Relaxed crystal structures

CeNi4Si (Cmmm), relaxed in r2SCAN:
{"group": "Cmmm", "cell": {"a": 5.031, "b": 8.079, "c": 3.991}, "sites": [["Ce", "2a", 0, 0, 0], ["Ni", "4i", 0, 0.3383, 0], ["Ni", "4f", 0.25, 0.25, 0.5], ["Si", "2c", 0.5, 0, 0.5]]}

CeCoNi4 (Cmmm), relaxed in r2SCAN:
{"group": "Cmmm", "cell": {"a": 4.884, "b": 8.337, "c": 3.985}, "sites": [["Ce", "2a", 0, 0, 0], ["Ni", "4i", 0, 0.3313, 0], ["Ni", "4f", 0.25, 0.25, 0.5], ["Co", "2c", 0.5, 0, 0.5]]}

CeCo2Ni2Si (Cmmm), relaxed in r2SCAN:
{"group": "Cmmm", "cell": {"a": 5.075, "b": 7.703, "c": 4.097}, "sites": [["Ce", "2a", 0, 0, 0], ["Co", "4i", 0, 0.3139, 0], ["Ni", "4f", 0.25, 0.25, 0.5], ["Si", "2c", 0.5, 0, 0.5]]}

CeCo2Ni3 (Cmmm), relaxed in r2SCAN:
{"group": "Cmmm", "cell": {"a": 4.842, "b": 8.41, "c": 3.987}, "sites": [["Ce", "2a", 0, 0, 0], ["Co", "4i", 0, 0.3213, 0], ["Ni", "4f", 0.25, 0.25, 0.5], ["Ni", "2c", 0.5, 0, 0.5]]}

CeCo2Ni3 (P6/mmm), no spin, relaxed in r2SCAN:
{"group": "P6/mmm", "cell": {"a": 4.792, "c": 3.958}, "sites": [["Ce", "1a", 0, 0, 0], ["Co", "2c", "1/3", "2/3", 0], ["Ni", "3g", 0.5, 0, 0.5]]}

CeCo2Ni2Si (Cmmm), relaxed in r2SCAN:
{"group": "Cmmm", "cell": {"a": 4.897, "b": 8.155, "c": 4.079}, "sites": [["Ce", "2a", 0, 0, 0], ["Ni", "4i", 0, 0.3373, 0], ["Co", "4f", 0.25, 0.25, 0.5], ["Si", "2c", 0.5, 0, 0.5]]}

CeFe2Ni2Si (Cmmm), relaxed in r2SCAN:
{"group": "Cmmm", "cell": {"a": 4.941, "b": 8.675, "c": 4.017}, "sites": [["Ce", "2a", 0, 0, 0], ["Ni", "4i", 0, 0.3369, 0], ["Fe", "4f", 0.25, 0.25, 0.5], ["Si", "2c", 0.5, 0, 0.5]]}

CeCo2Ni3 (Cmmm), relaxed in r2SCAN:
{"group": "Cmmm", "cell": {"a": 4.72, "b": 8.645, "c": 3.997}, "sites": [["Ce", "2a", 0, 0, 0], ["Ni", "4i", 0, 0.3323, 0], ["Co", "4f", 0.25, 0.25, 0.5], ["Ni", "2c", 0.5, 0, 0.5]]}

CeNi3Si2 (Cmmm), relaxed in r2SCAN:
{"group": "Cmmm", "cell": {"a": 4.942, "b": 8.511, "c": 3.952}, "sites": [["Ce", "2a", 0, 0, 0], ["Ni", "4i", 0, 0.32, 0], ["Si", "4f", 0.25, 0.25, 0.5], ["Ni", "2c", 0.5, 0, 0.5]]}

CeCo2Ni2Al (Cmmm), relaxed in r2SCAN:
{"group": "Cmmm", "cell": {"a": 5.07, "b": 8.023, "c": 4.137}, "sites": [["Ce", "2a", 0, 0, 0], ["Co", "4i", 0, 0.2962, 0], ["Ni", "4f", 0.25, 0.25, 0.5], ["Al", "2c", 0.5, 0, 0.5]]}

CeCo2Ni2Si (Cccm), relaxed in r2SCAN:
{"group": "Cccm", "cell": {"a": 4.71, "b": 8.427, "c": 8.215}, "sites": [["Ce", "4a", 0, 0, 0.25], ["Ni", "8h", 0, 0.3299, 0.25], ["Co", "4d", 0, 0.5, 0], ["Si", "4e", 0.25, 0.25, 0], ["Co", "4f", 0.25, 0.75, 0]]}

CeCo2Ni2Si (Amm2), relaxed in r2SCAN:
{"group": "Amm2", "cell": {"a": 3.785, "b": 4.909, "c": 9.004}, "sites": [["Ce", "2a", 0, 0, 0], ["Ni", "2a", 0, 0, 0.3298], ["Si", "2a", 0, 0, 0.6729], ["Ni", "2b", 0.5, 0, 0.5054], ["Co", "4e", 0.5, 0.2548, 0.2557]]}
